Relaxed structures: CdPd on amorphous HfO2

The learned potential PET-MAD made the oxide and the electrode by melting and quenching. DFT then relaxed the atoms toward forces of 0.1 eV/Å.

A periodic stack of oxide and electrode (Cd34Hf42O84Pd33), relaxed in r2SCAN:
193
Lattice="10.5 0 0 0 10.5 0 0 0 27.1255" pbc="T T T"
O 8.671 3.176 0.083
Hf 3.711 5.758 0.076
Hf 5.23 0.219 0.274
O 6.728 9.281 0.802
O 1.014 2.307 0.935
Hf 6.663 7.126 0.921
O 10.468 7.838 1.121
O 8.757 0.851 1.534
O 5.308 5.775 1.502
O 3.143 4.415 1.598
O 0.35 4.778 1.555
O 2.948 6.98 1.681
O 4.301 9.609 1.708
O 1.597 10.08 1.689
Hf 10.049 9.718 1.933
O 5.797 1.225 2.05
O 8.275 6.537 2.181
Hf 1.681 3.417 2.519
Hf 10.226 6.369 2.53
Hf 2.876 8.762 2.777
O 6.225 7.774 2.865
Hf 6.54 9.759 2.874
Hf 4.026 5.636 3.077
O 8.545 8.961 3.058
Hf 8.807 1.973 3.284
O 2.673 1.84 3.398
O 0.896 7.79 3.547
O 10.232 0.39 3.623
Hf 4.669 1.838 3.587
O 4.994 3.875 3.639
O 0.04 3.091 3.705
O 2.263 4.833 4.041
O 7.722 3.486 4.071
O 3.854 7.402 4.132
O 4.935 10.379 4.141
O 7.55 0.697 4.15
Hf 7.781 7.241 4.201
O 9.359 5.775 4.329
O 2.184 9.769 4.567
Hf 1.167 1.11 4.938
O 6.236 6.176 5.078
O 6.953 8.988 5.067
Hf 6.099 4.06 5.4
O 9.541 1.858 5.521
O 5.42 2.049 5.533
Hf 9.354 3.993 5.453
O 9.413 8.194 5.463
Hf 1.002 8.334 5.506
Hf 8.83 10.22 5.522
O 2.095 2.541 5.985
Hf 5.798 10.428 5.986
Hf 2.268 4.489 6.059
O 4.28 4.945 6.128
Hf 4.448 7.12 6.107
O 0.352 10.216 6.228
O 2.376 7.01 6.288
O 0.346 4.76 6.496
O 7.731 4.192 6.589
O 4.692 9.01 6.763
O 7.549 0.156 6.975
Pd 9.498 7.455 7.633
Cd 7.601 5.367 8.539
Pd 0.836 4.477 8.681
Pd 4.946 6.315 8.677
Cd 0.363 1.338 8.754
Cd 2.015 7.127 9.011
Cd 7.91 9.274 8.987
Cd 3.374 4.246 9.394
Cd 7.224 1.99 9.487
Cd 4.639 8.939 9.478
Pd 0.101 9.085 9.591
Cd 9.774 6.429 10.067
Pd 9.293 3.592 10.194
Pd 6.002 4.206 10.419
Pd 2.361 10.319 10.449
Cd 4.422 1.658 10.451
Pd 6.784 7.16 10.491
Pd 9.201 0.655 10.77
Pd 1.603 2.504 10.778
Pd 6.404 10.341 11.02
Pd 3.784 6.677 11.136
Pd 1.321 5.21 11.346
Pd 1.283 7.935 11.799
Cd 8.943 8.474 11.946
Pd 3.631 3.902 12.06
Pd 8.424 5.526 12.256
Cd 3.69 9.097 12.504
Cd 8.612 2.757 12.638
Cd 0.645 0.087 12.692
Pd 5.897 2.678 12.818
Cd 5.737 5.609 12.808
Pd 3.128 1.355 12.988
Pd 6.396 8.366 12.965
Pd 8.129 0.201 13.3
Cd 1.085 3.348 13.402
Pd 2.947 5.892 13.7
Cd 0.191 6.296 13.704
Cd 5.513 0.369 14.161
Pd 1.979 8.248 14.674
Pd 9.84 8.957 14.666
Pd 9.306 4.184 14.84
Cd 7.905 6.681 14.767
Cd 3.773 3.477 14.904
Cd 4.721 7.68 14.923
Cd 9.731 1.364 15.262
Cd 2.55 0.255 15.382
Cd 6.728 3.207 15.382
Pd 7.184 9.234 15.565
Cd 2.696 5.908 16.418
Pd 10.329 6.759 16.45
Pd 4.696 1.581 16.676
Pd 7.712 5.101 17.061
Cd 5.072 9.521 17.308
Cd 7.515 0.71 17.401
Cd 10.352 4.152 17.378
Pd 5.336 6.813 17.351
Pd 2.508 8.584 17.44
Cd 10.418 9.429 17.351
Pd 5.068 4.102 17.651
Cd 8.034 7.72 17.699
Pd 10.124 1.538 18.056
Pd 2.421 3.567 18.069
Cd 2.275 0.859 18.208
Cd 1.241 6.503 18.823
Cd 7.975 3.11 18.858
Cd 6.479 5.598 19.449
Cd 3.977 7.92 19.531
O 5.618 1.701 20.028
Hf 4.276 3.12 20.138
O 8.305 10.478 20.39
O 0.184 5.368 20.661
O 5.613 9.107 20.801
Hf 1.196 3.614 20.929
O 2.956 4.637 20.943
O 5.024 6.619 21.037
O 7.665 6.761 20.96
Hf 6.503 0.34 21.134
O 2.843 2.058 21.13
Hf 10.061 0.139 21.226
O 10.37 2.125 21.464
O 1.542 10.029 21.572
O 5.38 4.056 21.741
Hf 9.296 6.139 21.865
O 9.901 8.489 21.951
Hf 6.327 7.781 22.153
Hf 3.974 5.617 22.389
O 7.312 1.694 22.505
O 8.693 4.249 22.459
Hf 3.063 0.601 22.617
O 5.008 0.603 22.72
Hf 1.325 8.333 22.749
O 2.245 6.55 22.813
Hf 6.849 3.543 22.967
O 1.022 3.761 22.984
O 7.106 9.578 22.979
O 9.7 0.421 23.185
O 7.974 7.154 23.484
O 3.043 9.19 23.468
Hf 9.88 2.525 23.567
O 10.387 6.413 23.588
O 4.948 7.208 23.596
O 3.442 4.511 24.014
Hf 8.933 9.018 23.957
O 2.62 1.574 24.234
Hf 6.491 0.727 24.313
Hf 1.432 5.259 24.392
O 0.498 8.888 24.429
O 5.55 2.645 24.467
O 7.076 4.811 24.522
O 8.089 2.372 24.722
O 9.959 4.202 24.89
Hf 8.749 6.016 25.092
Hf 3.977 8.319 25.11
Hf 3.667 2.939 25.303
O 8.067 10.294 25.258
O 5.162 9.976 25.424
O 0.097 1.84 25.691
O 2.518 6.804 25.653
O 9.092 7.906 25.713
O 2.079 4.074 26.085
Hf 6.857 3.695 26.178
O 0.181 5.962 26.217
Hf 0.622 7.997 26.326
O 2.379 9.303 26.28
O 4.894 4.162 26.527
Hf 8.797 1.14 26.58
O 6.623 1.52 26.561
O 5.001 7.277 26.589
Hf 0.107 3.807 26.846
O 7.574 5.675 26.776
O 3.565 1.417 26.864
Hf 1.662 0.589 26.966
O 10.274 10.1 26.981

A periodic stack of oxide and electrode (Cd34Hf42O84Pd33), relaxed in r2SCAN:
193
Lattice="10.5 0 0 0 10.5 0 0 0 26.4745" pbc="T T T"
O 0.578 0.59 0.032
O 4.528 0.845 0.11
O 6.48 8.645 0.105
O 9.16 7.968 0.285
Hf 7.408 10.426 0.368
O 1.019 5.288 0.713
O 6.982 1.866 0.76
Hf 2.473 7.041 0.827
O 3.608 8.775 1.022
O 4.522 3.089 1.41
O 2.438 0.869 1.618
O 9.408 2.924 1.615
O 4.154 6.268 1.725
O 6.789 6.772 1.672
O 8.937 10.382 1.696
Hf 0.323 1.149 1.94
Hf 5.347 8.159 1.852
O 6.129 10.08 2.121
Hf 4.355 1.127 2.197
O 1.211 7.404 2.202
Hf 9.905 8.279 2.21
O 6.628 4.406 2.296
Hf 10.434 4.574 2.254
O 9.224 6.202 2.332
Hf 7.674 2.801 2.701
O 1.103 2.887 2.739
Hf 4.564 4.544 2.828
O 0.597 9.96 3.048
O 8.232 8.365 3.294
Hf 7.462 6.179 3.519
O 6.222 1.591 3.587
O 2.755 5.01 3.565
O 3.814 10.343 3.707
O 5.728 7.733 3.83
Hf 7.606 10.225 3.832
O 3.797 2.531 3.9
O 8.896 1.364 3.96
O 8.473 4.248 3.971
O 0.418 4.966 4.2
O 5.678 5.079 4.494
O 0.582 7.869 4.538
Hf 1.866 3.192 4.572
Hf 1.995 9.624 4.6
O 1.573 1.183 4.945
Hf 1.856 6.197 4.991
O 3.097 7.834 4.978
Hf 4.801 1.118 5.222
O 8.505 6.64 5.264
O 6.186 10.073 5.274
O 8.806 9.763 5.448
Hf 4.946 8.379 5.57
Hf 10.088 0.942 5.696
O 10.464 2.978 5.733
Hf 9.404 4.719 5.747
O 2.549 4.547 6.018
Hf 9.811 8.08 6.036
O 0.727 9.736 6.207
O 3.782 10.114 6.221
O 5.249 2.717 6.33
Hf 5.723 4.778 6.483
O 0.275 6.161 6.486
O 5.409 6.804 6.63
O 7.635 4.479 6.73
Cd 2.581 3.781 8.084
Pd 9.011 0.906 8.231
Cd 6.239 2.134 8.321
Cd 7.551 8.953 8.273
Cd 1.241 0.85 8.411
Pd 10.312 8.802 8.749
Cd 3.927 9.8 8.655
Cd 0.162 5.997 8.858
Pd 10.495 3.236 9.05
Cd 7.981 4.522 9.143
Pd 4.956 4.579 9.242
Pd 5.373 7.452 9.164
Pd 2.379 7.503 9.282
Pd 3.377 1.835 9.849
Pd 6.321 0.091 9.947
Pd 8.466 7.114 10.073
Pd 8.426 2.156 10.553
Pd 1.823 9.972 10.596
Cd 2.276 4.818 10.733
Cd 8.934 9.939 10.934
Cd 5.737 2.661 11.148
Cd 6.339 5.691 11.269
Pd 10.069 4.749 11.446
Cd 0.895 2.019 11.454
Cd 3.889 7.354 11.472
Cd 0.538 7.687 11.451
Pd 6.517 8.438 11.707
Cd 4.351 10.213 11.762
Pd 7.076 0.599 12.656
Pd 3.521 2.107 12.655
Pd 4.157 4.794 12.675
Cd 8.431 6.79 12.793
Cd 8.662 2.971 13.075
Pd 2.14 9.402 13.276
Pd 1.642 3.865 13.415
Pd 5.942 2.985 13.794
Cd 2.299 6.557 13.788
Pd 4.63 8.19 13.983
Cd 9.725 0.283 14.052
Pd 10.36 8.142 14.144
Cd 10.189 5.341 14.392
Cd 7.213 8.961 14.419
Cd 4.802 0.487 14.589
Cd 1.93 1.175 14.721
Cd 5.74 5.602 14.688
Pd 7.38 1.15 15.359
Pd 10.362 2.753 15.353
Pd 3.707 3.147 15.368
Pd 7.865 3.861 15.501
Pd 8.162 6.689 15.588
Cd 2.65 8.62 15.876
Pd 1.919 5.082 16.163
Pd 8.966 9.515 16.5
Pd 5.72 7.536 16.612
Pd 0.12 7.402 16.755
Cd 5.748 2.658 17.124
Pd 3.52 0.576 17.292
Cd 9.839 4.813 17.325
Cd 9.092 1.578 17.385
Cd 1.784 2.684 17.437
Cd 6.141 10.086 17.411
Pd 7.088 5.104 17.687
Cd 4.359 5.402 17.774
Cd 0.996 9.705 18.096
Cd 8.12 7.603 18.232
Pd 3.669 8.446 18.279
Cd 1.727 6.408 18.518
O 8.783 2.224 19.512
O 6.719 9.993 19.741
O 1.622 2.261 19.807
Hf 3.413 1.401 20.095
O 5.29 2.176 20.069
Hf 8.12 4.526 20.087
O 4.665 4.966 20.428
O 4.486 7.708 20.369
Hf 7.192 1.322 20.456
O 0.343 10.429 20.481
O 1.864 5.667 20.604
O 7.506 6.271 20.673
Hf 10.427 1.936 20.845
O 9.996 4.166 20.779
Hf 5.375 9.333 21.05
O 3.63 10.237 21.01
O 9.829 7.341 21.268
O 7.177 3.332 21.376
Hf 3.55 6.359 21.424
Hf 5.155 3.637 21.701
O 8.734 1.062 21.829
Hf 0.314 5.651 21.868
Hf 0.242 9.066 21.869
O 3.539 2.34 21.964
O 6.218 0.547 22.108
O 1.836 7.759 22.142
Hf 8.008 7.178 22.401
O 6.265 8.335 22.598
O 0.779 2.007 22.693
O 3.662 4.669 22.798
O 8.881 5.385 22.923
O 8.961 8.991 22.898
O 6.153 5.048 23.159
O 1.234 4.706 23.34
O 4.072 7.129 23.356
Hf 7.586 0.923 23.571
Hf 2.45 2.984 23.56
O 0.745 9.677 23.788
O 8.922 2.464 24.133
Hf 7.773 4.133 24.145
Hf 2.279 7.928 24.146
O 6.381 2.483 24.152
O 0.252 6.995 24.179
Hf 4.605 5.37 24.509
O 7.843 7.507 24.55
Hf 0.166 1.365 24.642
Hf 5.598 8.577 24.561
O 2.331 1.228 24.686
O 3.713 9.27 24.756
Hf 9.704 8.608 24.898
O 6.451 10.378 24.864
O 8.927 0.068 25.148
O 3.866 3.534 25.071
O 0.794 3.184 25.227
Hf 0.486 5.141 25.255
O 2.607 6.199 25.319
O 8.947 5.133 25.628
O 5.472 6.826 25.572
O 6.41 4.553 25.736
O 1.469 8.549 26.023
Hf 5.405 2.623 26.058
Hf 2.631 10.428 26.24
Hf 7.456 6.51 26.318

A periodic stack of oxide and electrode (Cd34Hf42O84Pd33), relaxed in r2SCAN:
193
Lattice="10.5 0 0 0 10.5 0 0 0 26.5891" pbc="T T T"
O 6.478 0.788 0.041
O 1.159 0.574 0.244
Hf 2.857 9.969 0.272
Hf 1.005 4.192 0.356
O 7.863 2.878 0.7
Hf 6.057 9.472 0.947
O 9.918 5.638 1.058
O 1.991 5.846 1.223
O 10.347 2.879 1.334
O 7.24 5.375 1.317
O 4.233 0.28 1.516
O 5.026 2.817 1.507
O 2.656 3.447 1.549
O 4.53 6.027 1.51
Hf 10.21 0.696 1.625
O 7.456 7.862 1.594
O 10.026 9.077 1.635
Hf 6.689 1.737 1.86
Hf 0.759 7.494 1.893
Hf 8.781 4.165 2.033
O 2.381 8.849 1.976
O 7.565 10.367 2.105
O 5.24 8.485 2.579
O 1.498 0.893 2.656
Hf 6.216 6.529 2.704
Hf 3.579 1.843 2.889
Hf 3.23 5.164 2.944
O 8.308 2.267 3.151
Hf 8.477 8.938 3.267
O 2.195 6.968 3.454
O 5.552 1.383 3.577
O 9.851 0.028 3.728
O 9.942 4.606 3.66
O 7.217 4.779 3.699
O 10.017 7.392 3.687
Hf 3.581 8.583 3.709
O 4.169 3.62 3.908
O 4.654 6.378 4.09
O 7.465 7.395 4.135
O 3.475 0.107 4.199
Hf 1.277 0.392 4.582
O 2.057 2.346 4.603
O 2 4.898 4.68
Hf 8.785 5.93 4.78
O 7.485 10.122 4.78
Hf 8.55 1.356 4.92
O 1.688 8.918 4.988
Hf 5.428 0.351 5.319
Hf 0.347 3.653 5.373
Hf 1.452 6.895 5.391
O 4.938 8.743 5.366
Hf 6.637 3.88 5.469
O 10.417 1.594 5.649
O 8.715 3.623 5.66
O 6.827 1.88 5.864
Hf 3.287 3.475 5.904
O 7.178 5.775 6.121
O 10.358 5.803 6.052
O 4.251 1.791 6.218
Hf 5.121 6.807 6.221
O 4.922 4.655 6.264
O 3.124 6.772 6.362
O 1.562 3.689 6.962
Pd 4.606 9.338 7.59
Cd 7.841 5.237 8.35
Cd 9.931 9.925 8.5
Cd 4.406 1.487 8.629
Cd 7.017 9.869 8.637
Pd 5.267 4.259 8.721
Cd 0.407 4.969 8.653
Pd 5.878 7.181 8.826
Cd 2.239 9.928 8.801
Cd 7.453 2.446 9.164
Cd 3.344 6.242 9.245
Pd 8.638 7.643 9.162
Pd 0.962 7.584 9.299
Pd 4.416 9.021 10.248
Cd 0.449 2.187 10.572
Pd 9.024 4.288 10.621
Pd 8.636 0.515 10.788
Pd 5.846 0.928 10.832
Cd 3.762 3.501 10.91
Pd 2.903 0.923 11.035
Cd 6.225 5.434 11.011
Pd 0.592 9.723 11.141
Pd 1.414 4.986 11.164
Cd 7.063 8.589 11.326
Cd 9.902 6.884 11.415
Cd 2.53 7.691 11.704
Cd 7.318 2.852 12.283
Pd 5.156 7.254 12.739
Cd 4.476 9.956 12.781
Pd 1.791 2.811 12.924
Pd 7.866 6.081 13.106
Pd 9.101 8.799 13.081
Pd 7.178 0.274 13.23
Cd 10.17 0.809 13.21
Pd 4.674 2.195 13.152
Pd 3.461 5.146 13.177
Cd 9.88 4.228 13.334
Pd 1.012 6.484 13.618
Cd 5.865 4.825 14.429
Pd 0.837 9.131 14.604
Cd 2.424 0.878 14.709
Cd 3.297 7.802 14.652
Cd 6.762 8.42 14.66
Cd 6.916 2.023 15.229
Cd 1.825 4.357 15.247
Cd 9.398 7.038 15.187
Pd 4.972 10.457 15.346
Pd 10.33 2.42 15.354
Pd 8.915 10.376 15.618
Pd 4.159 2.913 15.669
Pd 8.307 4.429 15.861
Pd 4.026 5.777 16.315
Pd 2.605 9.344 16.767
Pd 7.73 8.133 17.198
Pd 10.472 8.559 17.203
Pd 6.767 0.223 17.436
Cd 0.777 0.769 17.377
Cd 5.013 8.356 17.5
Pd 6.111 3.025 17.617
Pd 0.573 3.894 17.622
Cd 6.464 5.721 17.56
Cd 8.73 2.274 17.7
Cd 4.117 0.945 17.797
Cd 1.909 6.737 17.754
Cd 9.445 6.037 17.967
Cd 3.288 3.799 18.073
Cd 8.874 9.916 18.951
O 1.067 6.588 20.145
O 4.059 4.242 20.158
O 4.035 7.757 20.187
O 0.742 10.038 20.437
O 1.345 2.853 20.54
O 6.55 6.043 20.529
O 9.316 4.56 20.576
O 6.491 2.585 20.81
Hf 0.771 4.711 20.863
O 9.063 8.232 21.015
Hf 4.393 5.995 21.104
Hf 0.578 8.179 21.161
Hf 7.507 4.353 21.3
O 6.361 9.713 21.298
O 3.623 0.762 21.367
Hf 0.532 1.245 21.35
Hf 4.509 2.709 21.422
O 9.084 1.271 21.512
Hf 4.234 9.266 21.477
Hf 7.276 7.733 21.608
Hf 7.156 1.027 22.087
O 2.668 5.486 22.137
O 2.311 8.747 22.302
O 5.412 4.574 22.404
O 5.224 7.43 22.451
O 7.943 5.891 22.74
O 0.381 4.437 22.86
O 5.413 1.63 22.971
O 0.253 7.247 23.017
O 3.305 2.982 23.126
O 1.369 1.264 23.154
O 7.626 3.269 23.168
O 7.358 8.433 23.491
O 4.592 9.725 23.491
Hf 3.493 0.947 23.674
Hf 2.233 4.515 23.841
O 7.749 0.548 23.984
Hf 9.703 5.748 23.999
Hf 6.478 4.688 24.126
Hf 1.609 8.308 24.205
O 10.453 9.729 24.17
Hf 5.424 8.156 24.381
O 3.393 7.239 24.469
Hf 8.621 9.4 24.839
O 2.374 10.066 24.812
Hf 0.463 1.177 25.007
O 9.655 2.623 24.955
O 8.24 5.008 25.248
O 0.86 5.416 25.199
O 5.994 6.348 25.309
O 9.272 7.423 25.285
Hf 7.78 2.085 25.389
O 5.902 3.272 25.374
O 1.797 2.929 25.49
O 3.875 1.254 25.645
O 3.515 4.852 25.557
O 6.961 8.652 25.904
O 9.176 0.454 26.216
O 1.733 7.996 26.344
Hf 4.098 3.044 26.369
Hf 7.775 6.648 26.435
O 4.458 8.589 26.387
Hf 3.404 6.698 26.464

A periodic stack of oxide and electrode (Cd34Hf42O84Pd33), relaxed in r2SCAN:
193
Lattice="10.5 0 0 0 10.5 0 0 0 26.868" pbc="T T T"
O 9.95 0.872 0.03
Hf 6.089 4.862 0.12
O 9.488 8.836 0.216
O 5.14 0.79 0.268
Hf 3.551 7.561 0.317
Hf 3.667 2.414 0.369
O 1.722 1.842 0.718
Hf 7.823 7.658 0.824
O 9.294 3.366 1.003
O 9.57 6.498 1.148
O 7.653 0.149 1.22
O 1.882 6.833 1.296
O 5.98 3.285 1.535
O 3.653 9.246 1.515
O 4.447 6.172 1.56
Hf 7.777 2.214 1.792
O 7.208 5.81 1.812
O 6.112 8.246 1.821
O 1.157 9.97 1.806
O 3.449 3.845 1.855
Hf 5.536 10.245 1.914
Hf 9.688 9.992 2.125
Hf 9.411 4.937 2.347
O 3.868 1.341 2.382
O 0.815 4.221 2.652
Hf 2.571 5.54 2.663
O 8.564 8.386 2.687
O 9.227 1.226 2.973
Hf 5.775 6.475 3.131
O 6.36 1.363 3.167
O 8.111 3.605 3.196
Hf 2.64 10.415 3.163
Hf 4.785 3.06 3.336
O 4.81 9.93 3.866
O 3.859 6.713 4.027
O 1.586 1.381 4.101
O 5.997 4.694 4.193
O 9.029 5.852 4.226
O 10.186 9.6 4.208
O 3.181 4.162 4.315
O 1.344 5.982 4.319
Hf 1.283 3.275 4.45
O 6.402 7.691 4.645
Hf 8.387 8.293 4.639
O 2.547 9.225 4.905
Hf 9.356 1.044 5.043
O 9.864 3.095 5.009
O 4.693 2.175 5.117
Hf 7.847 4.059 5.144
O 7.803 10.117 5.115
Hf 6.012 0.776 5.181
Hf 4.496 8.486 5.382
O 7.565 2.121 5.674
Hf 2.947 5.727 5.813
Hf 10.408 5.868 5.874
O 9.686 7.798 6.081
Hf 0.836 9.072 6.06
O 1.367 4.366 6.286
O 10.473 0.347 6.47
O 5.299 9.896 6.499
O 1.558 7.049 6.572
O 4.292 6.97 6.63
O 8.735 5.013 6.658
Cd 4.461 3.545 8.455
Cd 5.582 6.279 8.536
Pd 1.113 10.043 8.499
Cd 3.722 10.318 8.585
Cd 6.608 9.804 8.695
Cd 2.232 7.657 8.844
Cd 1.319 3.994 9.001
Cd 8.676 5.617 8.983
Cd 7.96 2.377 9.116
Pd 5.552 1.461 10.04
Pd 2.815 1.917 9.964
Pd 7.38 7.704 10.043
Pd 3.453 5.549 10.199
Pd 4.625 8.236 10.22
Cd 0.236 1.354 10.341
Cd 10.062 8.637 10.327
Pd 6.526 4.337 10.376
Pd 0.566 6.151 10.438
Pd 8.283 0.162 10.642
Pd 9.552 3.839 10.789
Cd 4.235 3.397 11.746
Cd 2.525 7.693 11.821
Cd 3.808 0.026 11.929
Pd 8.589 6.329 11.982
Pd 6.34 9.341 12.019
Cd 5.83 6.369 12.129
Cd 6.75 1.715 12.523
Pd 1.812 2.294 12.604
Pd 9.561 1.782 12.7
Pd 1.096 10.135 12.699
Cd 0.759 4.793 12.819
Pd 0.185 7.57 13.002
Pd 3.466 5.497 13.322
Cd 8.798 9.717 13.306
Cd 8.372 4.092 13.422
Pd 4.413 8.189 13.729
Pd 5.776 4.015 13.94
Pd 4.123 1.831 14.04
Pd 7.056 7.798 14.249
Pd 5.982 10.439 14.461
Cd 0.587 1.42 14.964
Pd 8.119 1.673 15.012
Cd 2.052 7.125 15.006
Cd 2.916 10 14.965
Cd 9.28 6.541 15.057
Cd 2.63 3.851 15.271
Pd 0.19 9.195 15.338
Pd 10.331 3.991 15.384
Cd 5.218 6.078 15.594
Pd 7.62 4.357 16.199
Cd 7.981 9.74 16.33
Cd 5.814 2.26 16.353
Pd 5.302 8.758 16.42
Pd 3.249 1.525 16.69
Pd 7.552 7.08 17.131
Cd 9.182 2.255 17.392
Pd 0.933 0.424 17.606
Pd 1.223 3.367 17.709
Pd 4.051 4.085 17.684
Cd 9.655 5.319 17.87
Cd 10.403 8.219 17.86
Cd 3.294 9.479 18.077
Cd 2.006 5.929 18.249
Pd 4.515 6.848 18.247
Cd 6.487 4.936 18.657
Cd 6.425 8.778 18.92
Cd 2.854 1.919 19.248
O 9.094 1.653 19.556
O 0.411 9.142 20.137
Hf 0.16 0.571 20.324
O 8.159 4.549 20.418
O 6.214 2.608 20.929
O 1.8 6.23 20.91
Hf 8.207 2.673 21.009
Hf 4.039 6.425 21.03
O 6.573 9.746 21.025
O 3.418 4.389 21.132
O 3.921 8.43 21.123
O 5.949 6.056 21.192
Hf 0.347 7.553 21.361
O 8.78 7.815 21.358
O 3.728 1.131 21.483
O 9.132 0.284 21.675
Hf 1.366 4.379 21.838
Hf 4.599 2.978 21.944
O 10.284 2.983 21.854
Hf 7.848 5.967 21.853
Hf 4.786 9.956 21.9
O 1.108 0.807 22.174
O 10.059 5.705 22.157
Hf 7.893 9.288 22.461
O 7.965 2.13 23.026
O 1.104 8.262 22.97
O 2.705 3.1 23.162
Hf 9.923 1.399 23.324
O 3.8 6.613 23.259
O 7.294 7.394 23.311
Hf 2.59 1.141 23.531
O 5.209 4.153 23.48
O 7.967 4.74 23.474
O 3.458 9.787 23.536
O 6.039 9.504 23.585
O 4.941 1.546 23.69
O 1.421 5.065 23.69
Hf 2.631 7.989 24.135
O 8.949 10.157 24.121
Hf 9.885 5.126 24.229
Hf 6.735 3.058 24.358
O 0.905 0.893 24.729
O 9.949 3.011 24.718
Hf 3.4 4.75 24.69
O 9.892 6.996 24.862
Hf 6.081 7.499 24.856
Hf 5.146 0.127 25.172
O 6.97 1.2 25.388
O 3.196 0.839 25.646
O 2.421 6.487 25.61
O 4.393 8.595 25.559
O 4.834 6.047 25.762
O 4.822 3.521 25.939
O 2.339 3.585 25.977
O 7.423 3.857 26.012
Hf 8.36 10.393 25.999
O 1.743 8.704 26.068
O 6.917 8.968 26.079
O 0.159 5.014 26.224
O 7.219 6.48 26.179
Hf 0.348 3.061 26.517
Hf 0.4 7.026 26.538
Hf 1.398 0.127 26.584
